Relaxed structures from a DFT study of these cases:
- solid Ti(C14H24N)(C7H7) (C14H24N has SMILES Cc1c(C(C)(C)C)[n-]c(C(C)(C)C)c1C, C7H7 has SMILES C1=CC=C[CH-]C=C1); molecular crystal, 4 formula units per primitive cell, hypothetical packing copied from the Zr analogue
- gaseous Ti(C14H24N)(C7H7) (C14H24N has SMILES Cc1c(C(C)(C)C)[n-]c(C(C)(C)C)c1C, C7H7 has SMILES C1=CC=C[CH-]C=C1); 4 formula units per primitive cell, hypothetical packing copied from the Zr analogue

They can include metastable forms, forms that only their symmetry keeps from distorting, and reference structures, such as a clean host or a free molecule. Many lattices were held, and may come from another functional.

A free molecule (21 C, 31 H, 1 N and 1 Ti atoms), relaxed in rev-vdW-DF2:
54
pbc="F F F"
H 2.501 3.017 0.197
H 3.345 1.491 0.577
H 3.323 2.823 1.77
H -0.355 2.533 2.596
H 0.494 3.715 1.558
H 1.183 3.26 3.126
H 0.92 0.329 3.222
H 2.441 1.228 3.478
H 2.376 -0.125 2.307
H 3.072 -1.013 -1.812
H 2.106 -0.602 -3.255
H 2.77 -2.248 -3.069
H 0.522 -3.316 -0.255
H 2.111 -2.555 -0.011
H 1.895 -3.779 -1.299
H -0.103 -1.754 -3.659
H -0.919 -2.639 -2.339
H 0.46 -3.37 -3.199
H -0.142 3.617 -0.951
H -1.257 3.182 0.361
H -1.688 2.832 -1.32
H -1.642 -0.344 -3.004
H -0.448 0.814 -3.626
H -1.846 1.387 -2.699
H -2.082 -3.178 -0.297
H -3.236 -1.363 -1.296
H -0.984 -3.24 1.799
H -3.622 0.8 -0.424
H -0.799 -1.542 3.419
H -2.901 1.709 1.635
H -1.663 0.66 3.364
N 1.095 -0.269 0.157
C 2.731 2.3 1.002
C 0.634 2.875 2.252
C 1.817 0.724 2.722
C 2.328 -1.397 -2.526
C 1.418 -2.938 -0.772
C 0.056 -2.424 -2.803
C -0.855 2.849 -0.604
C -1.103 0.581 -2.768
C 1.435 1.726 1.621
C 1.046 -1.842 -1.783
C -2.229 -2.304 0.341
C -2.937 -1.215 -0.256
C -1.59 -2.352 1.612
C -3.178 0.086 0.273
C -1.477 -1.324 2.592
C -2.735 0.637 1.511
C -1.977 0.008 2.547
C 0.704 1.02 0.487
C 0.526 -0.605 -1.063
C -0.191 1.507 -0.511
C -0.305 0.468 -1.502
Ti -1.046 -0.439 0.58

A free molecule (21 C, 31 H, 1 N and 1 Ti atoms, net moment 2 μB), relaxed in rev-vdW-DF2:
54
pbc="F F F"
H 2.566 3.078 0.236
H 3.417 1.557 0.616
H 3.341 2.868 1.831
H -0.357 2.506 2.536
H 0.498 3.722 1.546
H 1.151 3.25 3.125
H 0.917 0.315 3.154
H 2.42 1.222 3.483
H 2.409 -0.107 2.281
H 3.129 -1.067 -1.884
H 2.156 -0.655 -3.322
H 2.771 -2.318 -3.112
H 0.526 -3.248 -0.242
H 2.142 -2.535 -0.033
H 1.87 -3.784 -1.289
H -0.102 -1.746 -3.665
H -0.916 -2.58 -2.311
H 0.424 -3.369 -3.183
H -0.051 3.682 -0.875
H -1.275 3.163 0.3
H -1.544 2.905 -1.43
H -1.654 -0.283 -2.984
H -0.377 0.721 -3.696
H -1.701 1.476 -2.792
H -2.162 -3.206 -0.251
H -3.491 -1.479 -1.148
H -1.001 -3.259 1.825
H -3.824 0.714 -0.308
H -0.814 -1.562 3.443
H -3.153 1.601 1.787
H -1.74 0.629 3.405
N 1.181 -0.231 0.106
C 2.78 2.35 1.035
C 0.635 2.872 2.228
C 1.829 0.729 2.694
C 2.363 -1.443 -2.58
C 1.429 -2.914 -0.777
C 0.056 -2.404 -2.799
C -0.78 2.886 -0.64
C -1.031 0.605 -2.815
C 1.473 1.748 1.599
C 1.08 -1.828 -1.809
C -2.276 -2.316 0.372
C -3.084 -1.294 -0.149
C -1.582 -2.351 1.639
C -3.266 0.034 0.34
C -1.471 -1.348 2.595
C -2.881 0.554 1.612
C -2.023 -0.013 2.567
C 0.778 1.048 0.437
C 0.6 -0.566 -1.102
C -0.111 1.544 -0.562
C -0.225 0.506 -1.55
Ti -1.046 -0.378 0.517

The crystal (Ti(C14H24N)(C7H7)), relaxed in rev-vdW-DF2 with the lattice free:
{"group": "P2_12_12_1", "cell": {"a": 9.477, "b": 13.779, "c": 13.958}, "sites": [["C", "4a", 0.0071, 0.9976, 0.6396], ["C", "4a", 0.0072, 0.985, 0.741], ["C", "4a", 0.0376, 0.121, 0.2346], ["C", "4a", 0.0563, 0.556, 0.0253], ["C", "4a", 0.0822, 0.2328, 0.7341], ["C", "4a", 0.0832, 0.0898, 0.0612], ["C", "4a", 0.1031, 0.8527, 0.2352], ["C", "4a", 0.1101, 0.5042, 0.6896], ["C", "4a", 0.1133, 0.5176, 0.9296], ["C", "4a", 0.1222, 0.824, 0.1378], ["C", "4a", 0.1249, 0.2433, 0.6363], ["C", "4a", 0.1414, 0.9429, 0.7652], ["C", "4a", 0.1496, 0.1253, 0.1552], ["C", "4a", 0.1608, 0.195, 0.8127], ["C", "4a", 0.1843, 0.4183, 0.9476], ["C", "4a", 0.1844, 0.9101, 0.8633], ["C", "4a", 0.197, 0.2318, 0.1415], ["C", "4a", 0.1995, 0.8438, 0.3133], ["C", "4a", 0.2173, 0.9322, 0.6777], ["C", "4a", 0.2239, 0.5892, 0.891], ["C", "4a", 0.2431, 0.7813, 0.0941], ["H", "4a", 0.0011, 0.1249, 0.4841], ["H", "4a", 0.0031, 0.6392, 0.4595], ["H", "4a", 0.0051, 0.8914, 0.2507], ["H", "4a", 0.0103, 0.0455, 0.2522], ["H", "4a", 0.0165, 0.0033, 0.4422], ["H", "4a", 0.0283, 0.749, 0.7508], ["H", "4a", 0.0385, 0.8462, 0.0886], ["H", "4a", 0.0388, 0.0164, 0.07], ["H", "4a", 0.0423, 0.2658, 0.5865], ["H", "4a", 0.0587, 0.6585, 0.2898], ["H", "4a", 0.0715, 0.1577, 0.3006], ["H", "4a", 0.0731, 0.4978, 0.6151], ["H", "4a", 0.1008, 0.1849, 0.8787], ["H", "4a", 0.1036, 0.9279, 0.917], ["H", "4a", 0.1059, 0.2774, 0.1219], ["H", "4a", 0.106, 0.3659, 0.9746], ["H", "4a", 0.1443, 0.5692, 0.0752], ["H", "4a", 0.1554, 0.5772, 0.6979], ["H", "4a", 0.162, 0.087, 0.0035], ["H", "4a", 0.1675, 0.8792, 0.38], ["H", "4a", 0.1748, 0.6584, 0.8695], ["H", "4a", 0.1958, 0.4507, 0.6992], ["H", "4a", 0.1987, 0.3952, 0.448], ["H", "4a", 0.1989, 0.8305, 0.8643], ["H", "4a", 0.2162, 0.0574, 0.3878], ["H", "4a", 0.2179, 0.4404, 0.3293], ["H", "4a", 0.2229, 0.7626, 0.5844], ["H", "4a", 0.23, 0.3884, 0.8814], ["H", "4a", 0.2311, 0.5746, 0.5014], ["H", "4a", 0.2397, 0.7768, 0.016], ["H", "4a", 0.2421, 0.2612, 0.2083], ["N", "4a", 0.136, 0.9677, 0.6027], ["Ti", "4a", 0.1862, 0.0962, 0.6883]]}

A free molecule (21 C, 31 H, 1 N and 1 Ti atoms), relaxed in rev-vdW-DF2:
54
pbc="F F F"
H 2.777 0.607 2.695
H 1.16 0.725 3.442
H 2.288 2.109 3.526
H 2.094 2.991 -0.141
H 3.369 2.09 0.728
H 2.67 3.55 1.449
H -0.257 3.208 0.988
H 0.525 3.593 2.547
H -0.628 2.229 2.424
H -0.991 -1.966 2.978
H -0.376 -3.337 2.015
H -2.067 -3.339 2.587
H -3.297 -0.594 0.332
H -2.682 -0.342 1.981
H -3.74 -1.742 1.627
H -1.334 -3.793 -0.286
H -2.352 -2.571 -1.099
H -3.015 -3.562 0.223
H 3.694 -0.433 0.273
H 3.207 0.743 -0.965
H 3.151 -0.992 -1.32
H 0.199 -3.02 -1.614
H 1.235 -3.509 -0.257
H 1.906 -2.55 -1.589
H -3.35 0.247 -1.862
H -1.979 -1.342 -2.961
H -2.777 2.41 -1.105
H 0.3 -1.153 -3.561
H -0.713 3.546 -1.293
H 1.763 0.677 -3.246
H 1.311 2.774 -2.252
N -0.411 0.149 1.043
C 1.93 1.284 2.889
C 2.435 2.656 0.85
C 0.172 2.772 1.903
C -1.256 -2.7 2.202
C -2.93 -1.108 1.234
C -2.115 -3.035 -0.131
C 2.971 -0.24 -0.539
C 1.015 -2.687 -0.96
C 1.349 1.841 1.568
C -1.707 -1.981 0.909
C -2.365 0.605 -2.162
C -1.536 -0.355 -2.818
C -2.026 1.917 -1.726
C -0.168 -0.236 -3.198
C -0.776 2.592 -1.819
C 0.715 0.868 -3.008
C 0.446 2.124 -2.391
C 0.861 0.631 0.781
C -0.531 -1.112 0.481
C 1.562 -0.313 -0.028
C 0.67 -1.429 -0.22
Ti -0.392 0.507 -1.124
